Relaxed surfaces of ZrGa2Zn (P42/mmc)

Miller indices refer to the conventional cell with roughly a = 4.0 Å, c = 8.1 Å. A slab's termination, or an adsorbate's site, needn't be the most stable one. Unless it was free, the lattice is the bulk crystal's, which may come from another functional.

A (112) slab (20 Ga, 10 Zn and 10 Zr atoms), relaxed in r2SCAN:
40
Lattice="5.6951 0 0 0 9.9315 0 0 0 24.3314" pbc="T T F"
Ga 2.78 1.712 7.295
Zn 1.461 4.126 7.315
Ga 4.233 4.125 7.266
Ga 0.068 6.678 7.295
Zn 1.386 9.092 7.315
Ga 4.31 9.091 7.266
Zr 5.654 1.665 7.62
Zr 2.888 6.631 7.62
Zr 2.831 0.014 9.841
Ga 1.437 2.506 9.806
Zn 4.208 2.541 9.792
Zr 0.017 4.98 9.841
Ga 2.875 4.955 9.793
Ga 1.41 7.471 9.806
Zn 4.335 7.507 9.792
Ga 5.667 9.921 9.793
Zn 1.424 0.884 12.166
Ga 4.271 0.884 12.166
Zr 2.833 3.366 12.166
Ga 5.69 3.366 12.166
Zn 1.424 5.849 12.166
Ga 4.271 5.849 12.166
Zr 0.014 8.332 12.166
Ga 2.853 8.332 12.166
Zr 0.017 1.753 14.491
Ga 2.875 1.778 14.538
Ga 1.437 4.227 14.525
Zn 4.208 4.192 14.539
Zr 2.831 6.719 14.491
Ga 5.667 6.743 14.538
Ga 1.41 9.193 14.525
Zn 4.335 9.157 14.539
Zr 2.888 0.102 16.712
Zr 5.654 5.068 16.712
Ga 0.068 0.055 17.037
Zn 1.461 2.607 17.016
Ga 2.78 5.021 17.037
Zn 1.386 7.573 17.016
Ga 4.233 2.608 17.065
Ga 4.31 7.573 17.065

A (001) slab (8 Ga, 4 Zn and 4 Zr atoms), relaxed in r2SCAN with the first 8 atoms held:
16
Lattice="4.027 0 0 0 4.027 0 0 0 29.2387" pbc="T T F"
Zn 2.014 0 11.568
Ga 0 2.014 11.568
Zr 0 0 13.602
Ga 2.014 2.014 13.602
Ga 2.014 0 15.636
Zn 0 2.014 15.636
Zr 0 0 17.671
Ga 2.014 2.014 17.671
Ga 2.014 0 7.387
Zn 0 2.014 7.427
Ga 2.014 2.014 9.425
Zr 0 0 9.583
Zn 2.014 0 19.72
Ga 0 2.014 19.731
Zr 0 0 21.658
Ga 2.014 2.014 21.853

A (113) slab (48 Ga, 24 Zn and 24 Zr atoms), relaxed in r2SCAN:
96
Lattice="5.6951 0 0 0 23.5947 0 0 0 26.7834" pbc="T T F"
Zn 4.364 1.827 7.625
Ga 1.324 1.914 7.63
Ga 2.855 4.339 7.745
Ga 0.044 16.2 8
Zr 5.675 4.247 8.122
Zr 2.886 16.011 8.147
Ga 1.434 6.699 8.263
Zn 4.19 6.698 8.308
Zn 1.413 18.459 8.341
Ga 4.293 18.489 8.286
Ga 5.593 9.144 8.75
Ga 2.785 20.931 8.794
Zr 2.782 9.055 9.101
Zr 5.669 20.854 9.09
Ga 1.354 11.491 9.239
Zn 1.437 23.29 9.162
Zn 4.323 11.48 9.295
Ga 4.309 23.258 9.26
Ga 2.888 13.739 9.7
Zr 0.025 13.969 9.917
Zr 2.87 2.129 9.982
Ga 0.025 2.189 10.06
Zn 1.48 4.632 10.408
Ga 4.215 4.601 10.424
Zn 4.314 16.407 10.447
Ga 1.466 16.349 10.464
Ga 2.798 7.011 10.936
Zr 5.659 7.005 10.937
Ga 5.686 18.758 10.898
Zr 2.848 18.81 10.961
Zn 1.327 9.507 11.385
Ga 4.283 9.469 11.392
Ga 1.436 21.226 11.416
Zn 4.25 21.248 11.417
Ga 2.865 0.025 11.809
Zr 0.016 0.07 11.914
Ga 0.014 11.915 11.882
Zr 2.85 11.872 11.943
Ga 1.454 2.494 12.437
Zn 4.258 2.495 12.435
Zn 1.448 14.3 12.372
Ga 4.252 14.313 12.352
Zr 2.849 4.948 12.913
Ga 5.691 4.94 12.88
Zr 0.031 16.733 12.911
Ga 2.871 16.768 12.926
Ga 1.396 7.386 13.393
Zn 4.269 7.382 13.392
Zn 1.426 19.188 13.391
Ga 4.299 19.185 13.39
Ga 2.824 9.802 13.858
Zr 5.664 9.837 13.872
Ga 0.004 21.63 13.904
Zr 2.847 21.622 13.871
Zn 1.437 0.48 14.348
Ga 4.241 0.481 14.347
Ga 1.443 12.257 14.431
Zn 4.247 12.27 14.411
Zr 2.845 14.698 14.841
Zr 5.679 2.905 14.87
Ga 5.681 14.655 14.902
Ga 2.83 2.95 14.974
Zn 1.446 5.322 15.366
Ga 4.259 5.344 15.368
Ga 1.412 17.102 15.391
Zn 4.368 17.063 15.398
Zr 2.847 7.76 15.822
Zr 0.037 19.565 15.846
Ga 2.897 19.559 15.847
Ga 0.009 7.812 15.886
Zn 1.381 10.163 16.336
Ga 4.229 10.221 16.319
Zn 4.215 21.938 16.376
Ga 1.48 21.97 16.359
Ga 5.67 0.787 16.724
Zr 2.825 0.847 16.802
Zr 5.67 12.601 16.867
Ga 2.807 12.831 17.084
Ga 1.386 3.312 17.524
Zn 1.372 15.091 17.489
Ga 4.341 15.079 17.545
Zn 4.258 3.28 17.621
Zr 0.026 5.716 17.694
Zr 2.913 17.515 17.682
Ga 2.91 5.639 17.989
Ga 0.102 17.426 18.033
Zn 4.282 8.111 18.443
Ga 1.403 8.081 18.497
Zn 1.505 19.872 18.475
Ga 4.261 19.871 18.52
Zr 2.809 10.559 18.636
Zr 0.02 22.323 18.661
Ga 5.651 10.37 18.784
Ga 2.84 22.231 19.038
Zn 1.331 1.148 19.158
Ga 4.371 1.061 19.153

A (111) slab (32 Ga, 16 Zn and 16 Zr atoms), relaxed in r2SCAN:
64
Lattice="5.6951 0 0 0 17.2406 0 0 0 25.7508" pbc="T T F"
Zn 4.36 3.177 7.644
Ga 1.414 3.184 7.694
Ga 5.646 0.871 7.955
Ga 2.836 9.383 7.982
Zr 2.835 0.956 8.333
Zr 5.69 9.579 8.25
Ga 1.436 15.747 8.603
Ga 4.3 7.179 8.72
Zn 4.259 15.737 8.673
Zn 1.406 7.185 8.759
Ga 0.026 4.911 9.103
Ga 2.906 13.485 9.276
Zr 2.877 4.791 9.568
Zr 0.03 13.446 9.579
Ga 1.491 11.082 10.027
Zn 4.188 11.099 9.986
Ga 4.309 2.403 10.243
Zn 1.407 2.41 10.257
Ga 5.678 8.688 10.847
Zr 5.682 0.03 10.907
Zr 2.836 8.664 10.907
Ga 2.823 17.219 10.874
Ga 1.393 6.281 11.473
Zn 4.295 6.302 11.473
Zn 1.458 14.903 11.485
Ga 4.26 14.883 11.507
Zr 0 3.901 12.198
Ga 2.852 3.91 12.216
Ga 0.011 12.463 12.169
Zr 2.848 12.498 12.185
Zn 1.411 10.121 12.834
Ga 4.267 10.116 12.845
Ga 1.428 1.481 12.905
Zn 4.284 1.476 12.917
Ga 2.843 7.687 13.535
Zr 0 7.695 13.553
Zr 2.847 16.34 13.566
Ga 5.684 16.375 13.582
Ga 1.435 13.954 14.244
Zn 1.4 5.295 14.278
Ga 4.302 5.316 14.277
Zn 4.237 13.934 14.265
Zr 2.859 2.933 14.844
Zr 0.013 11.567 14.844
Ga 0.017 2.909 14.904
Ga 2.872 11.619 14.877
Ga 1.386 9.194 15.508
Zn 4.288 9.187 15.494
Ga 4.204 0.515 15.723
Zn 1.507 0.498 15.764
Zr 2.818 6.806 16.183
Zr 5.665 15.392 16.172
Ga 2.789 15.353 16.475
Ga 5.669 6.686 16.648
Ga 1.395 4.418 17.03
Zn 4.289 4.412 16.992
Zn 1.436 13.101 17.078
Ga 4.259 13.091 17.148
Zr 2.86 10.641 17.418
Zr 0.005 2.018 17.5
Ga 2.859 2.214 17.769
Ga 0.049 10.726 17.795
Zn 1.335 8.42 18.106
Ga 4.281 8.412 18.056
